Relaxed point defects in MgHg3S4 (P-43m)

Each is one defect in a periodic cell, named by the atoms that it adds and removes. Nearby atoms may have rearranged, and its site needn't be the most stable one. Unless it was free, the lattice is the bulk crystal's, which may come from another functional.

One interstitial S atom (Hg18Mg6S25), relaxed in r2SCAN+rVV10:
49
Lattice="-5.8302 -5.8302 5.8302 -5.8302 5.8302 5.8302 -5.8302 0 -11.6603" pbc="T T T"
S -7.177 1.305 -7.431
Hg -8.873 2.442 -6.045
Hg -8.741 -2.975 -5.86
Mg -5.877 0.003 -5.843
S -4.394 1.372 -4.451
S -10.183 -4.422 -4.358
S -7.316 -1.363 -4.445
S -10.349 1.328 -4.413
Hg -11.706 3.082 -3.142
Hg -11.663 -2.861 -3.05
Hg -5.819 -2.846 -3.024
Hg -8.838 -0.081 -2.877
Hg -2.841 0.015 -2.855
Hg -5.779 2.693 -2.856
Hg -14.593 -0.006 -2.802
S -13.019 1.578 -1.569
S -4.427 -1.377 -1.453
S -10.366 -1.407 -1.375
S -7.317 1.354 -1.404
S -10.327 4.407 -1.428
S -7.16 -4.124 -1.243
Mg -17.34 0.01 -0.064
Mg -11.779 0.081 -0.055
Mg -5.856 -0.018 -0.024
Hg -8.752 2.948 -0.035
Hg -8.827 -2.716 0.15
S -13.903 -1.095 0.455
S -1.442 -1.316 1.217
S -4.414 1.392 1.329
S -10.264 1.473 1.33
S -7.288 4.512 1.303
S -7.265 -1.289 1.497
S -12.66 -0.963 2.125
Hg -5.92 2.898 2.688
Hg -5.817 -2.888 2.822
Hg -2.989 -0.109 2.834
Hg -8.937 0.038 2.96
Hg -14.679 0.306 3.428
S -7.252 1.432 4.31
S -4.527 4.323 4.252
S -7.153 -4.385 4.405
S -4.434 -1.422 4.419
S -10.268 -1.447 4.487
Mg -5.905 -0.004 5.749
Hg -8.755 2.881 5.732
Hg -8.671 -2.938 5.829
Mg -11.627 0.083 5.818
S -7.285 -1.347 7.227
S -10.192 1.442 7.238

One interstitial S atom (Hg18Mg6S25, charge +2), loosely relaxed in r2SCAN+rVV10:
49
Lattice="-5.8302 -5.8302 5.8302 -5.8302 5.8302 5.8302 -5.8302 0 -11.6603" pbc="T T T"
S -7.101 1.368 -7.366
S -10.251 -1.319 -7.16
S -10.579 3.936 -6.611
Mg -5.772 -0.047 -5.864
Hg -8.813 -2.953 -5.801
Hg -8.746 1.691 -5.698
S -10.377 -4.297 -4.359
S -7.272 -1.363 -4.447
S -4.39 1.375 -4.441
S -10.433 1.251 -4.095
Hg -14.188 0.72 -3.231
Hg -11.469 3.389 -2.979
Hg -5.807 -2.773 -2.935
Hg -11.657 -2.581 -2.918
Hg -2.816 0.008 -2.893
Hg -8.668 -0.184 -2.714
Hg -5.51 2.59 -2.638
S -4.429 -1.302 -1.421
S -12.87 1.766 -1.436
S -10.007 4.57 -1.399
S -7.275 1.434 -1.342
S -10.24 -1.447 -1.225
S -14.616 -0.881 -0.812
Mg -11.671 0.121 -0.062
Hg -8.626 -3.028 0.032
Mg -5.845 0.017 0.053
Mg -0.124 0.072 0.117
Hg -8.763 2.946 0.096
S -13.512 -1.332 0.91
S -7.247 -1.414 1.414
S -1.547 -1.438 1.384
S -4.377 1.44 1.388
S -10.305 1.454 1.429
S -7.184 4.415 1.463
Hg -8.723 0.062 2.817
Hg -14.467 0.197 2.771
Hg -2.962 -0.042 2.881
Hg -5.79 2.845 2.859
Hg -5.829 -2.775 3.016
S -10.26 -1.341 4.346
S -7.228 -4.356 4.431
S -12.982 1.433 4.362
S -7.265 1.423 4.412
Hg -8.856 2.891 5.693
Hg -8.769 -2.856 5.772
Mg -11.671 -0.023 5.827
Mg -5.923 0.007 5.874
S -7.396 -1.325 7.264
S -10.357 1.487 7.251

One interstitial S atom (Hg18Mg6S25, charge +4), loosely relaxed in r2SCAN+rVV10:
49
Lattice="-5.8302 -5.8302 5.8302 -5.8302 5.8302 5.8302 -5.8302 0 -11.6603" pbc="T T T"
S -9.987 -1.271 -7.437
S -7.34 1.305 -7.238
Mg -11.428 5.55 -6.055
Hg -8.639 -2.742 -5.956
Mg -11.456 -0.06 -5.981
Mg -5.849 -0.024 -5.817
Hg -8.949 2.762 -5.765
S -12.474 -3.619 -4.995
S -10.508 -4.203 -4.619
S -12.828 -1.664 -4.624
S -7.126 -1.521 -4.39
S -4.5 1.46 -4.413
S -10.297 1.284 -4.336
Hg -3.23 -0.306 -3.218
Hg -8.493 0.065 -3.082
Hg -11.598 2.937 -2.914
Hg -14.649 0.27 -2.682
Hg -11.636 -2.793 -1.865
S -7.308 -4.348 -1.409
S -12.976 1.442 -1.384
S -7.198 1.466 -1.425
S -10.256 4.44 -1.413
S -4.339 -1.403 -1.329
S -10.045 -1.164 -1.32
Mg -5.871 -0.036 -0.034
Hg -8.804 2.84 -0.049
Hg -8.782 -2.931 0.075
Mg -11.596 0.089 0.106
S -13.197 -1.389 1.234
S -7.155 -1.53 1.386
S -7.238 4.433 1.362
S -4.498 1.306 1.502
S -10.181 1.442 1.515
Hg -2.599 -0.024 2.516
Hg -8.483 0.035 2.747
Hg -11.796 -2.815 2.815
Hg -5.598 -2.789 2.897
Hg -6.068 2.895 2.943
Hg -11.56 2.877 3.047
Hg -14.29 -0.285 3.143
S -10.328 -1.168 4.197
S -7.207 1.323 4.477
S -7.045 -4.181 4.706
Hg -9.831 -2.852 5.757
Mg -11.712 0.091 5.805
Hg -8.748 2.795 5.823
S -7.054 4.278 7.036
S -10.222 1.349 7.259
S -10.076 -1.605 9.995

One interstitial S atom (Hg18Mg6S25, charge +1, atomic moments summing to 0.7 μB), relaxed in r2SCAN+rVV10:
49
Lattice="-5.8302 -5.8302 5.8302 -5.8302 5.8302 5.8302 -5.8302 0 -11.6603" pbc="T T T"
S -7.211 1.368 -7.4
Hg -9.043 2.387 -6.095
Hg -8.75 -2.931 -5.898
Mg -5.911 0.014 -5.842
S -4.412 1.385 -4.473
S -10.21 -4.419 -4.426
S -7.328 -1.369 -4.45
S -10.393 1.321 -4.363
Hg -11.686 -2.845 -3.061
Hg -5.798 -2.824 -3.056
Hg -11.757 3.09 -3.114
Hg -8.832 -0.098 -2.879
Hg -14.598 0.009 -2.853
Hg -2.882 0.002 -2.866
Hg -5.644 2.58 -2.685
S -13.045 1.56 -1.555
S -7.187 -4.204 -1.356
S -10.363 -1.421 -1.382
S -4.447 -1.381 -1.447
S -7.348 1.349 -1.382
S -10.344 4.407 -1.42
Mg -11.666 0.184 -0.084
Mg -5.867 -0.021 -0.012
Hg -8.708 3.02 -0.019
Hg -8.798 -2.76 0.098
S -13.651 -1.216 0.527
S -1.477 -1.317 1.238
S -4.452 1.413 1.346
S -10.199 1.506 1.344
S -7.252 4.538 1.333
S -7.257 -1.35 1.464
S -12.553 -0.985 2.183
Hg -5.799 -2.904 2.839
Hg -2.998 -0.064 2.829
Hg -5.902 2.943 2.752
Hg -8.838 0.036 2.926
Hg -14.833 0.367 3.386
S -7.242 1.448 4.329
S -4.468 4.351 4.326
S -7.188 -4.389 4.378
S -4.446 -1.399 4.403
S -10.223 -1.426 4.456
Hg -8.773 2.882 5.733
Hg -8.688 -2.977 5.84
Mg -5.917 -0.009 5.759
Mg -11.632 0.074 5.783
S -7.31 -1.363 7.207
S -10.212 1.427 7.218
Mg -11.594 0.014 11.586

One interstitial S atom (Hg18Mg6S25, charge +3, atomic moments summing to 0.6 μB), loosely relaxed in r2SCAN+rVV10:
49
Lattice="-5.8302 -5.8302 5.8302 -5.8302 5.8302 5.8302 -5.8302 0 -11.6603" pbc="T T T"
S -7.072 1.366 -7.362
S -10.231 -1.316 -7.161
S -10.514 3.957 -6.6
Hg -8.733 -2.93 -5.86
Mg -5.763 -0.08 -5.865
Mg -11.733 -0.038 -5.747
Hg -8.685 1.569 -5.651
S -4.383 1.375 -4.484
S -10.388 -4.243 -4.426
S -7.292 -1.342 -4.431
S -10.397 1.213 -4.075
Hg -14.182 0.772 -3.261
Hg -11.451 3.388 -3.067
Hg -5.772 -2.752 -3.002
Hg -11.647 -2.517 -2.913
Hg -2.835 0.047 -2.89
Hg -5.527 2.612 -2.722
Hg -8.648 -0.23 -2.618
S -4.444 -1.285 -1.455
S -12.837 1.732 -1.46
S -7.244 1.452 -1.362
S -10.029 4.503 -1.406
S -10.225 -1.499 -1.176
S -14.588 -0.963 -0.749
Mg -11.628 0.129 -0.058
Mg -5.816 0.041 0.041
Hg -8.529 -3.048 0.083
Mg -0.202 0.11 0.138
Hg -8.733 2.909 0.092
S -13.546 -1.28 0.955
S -1.57 -1.465 1.354
S -7.201 -1.388 1.417
S -10.268 1.445 1.441
S -4.352 1.446 1.397
S -7.22 4.443 1.457
Hg -6.037 2.666 2.719
Hg -8.702 0.029 2.833
Hg -2.936 -0.031 2.892
Hg -5.798 -2.77 3.014
Hg -14.747 0.481 3.028
S -10.278 -1.348 4.311
S -7.237 -4.325 4.417
S -12.914 1.445 4.353
S -7.265 1.405 4.478
Hg -8.94 2.888 5.642
Hg -8.801 -2.836 5.745
Mg -11.655 -0.051 5.824
S -10.374 1.478 7.24
S -7.429 -1.336 7.287
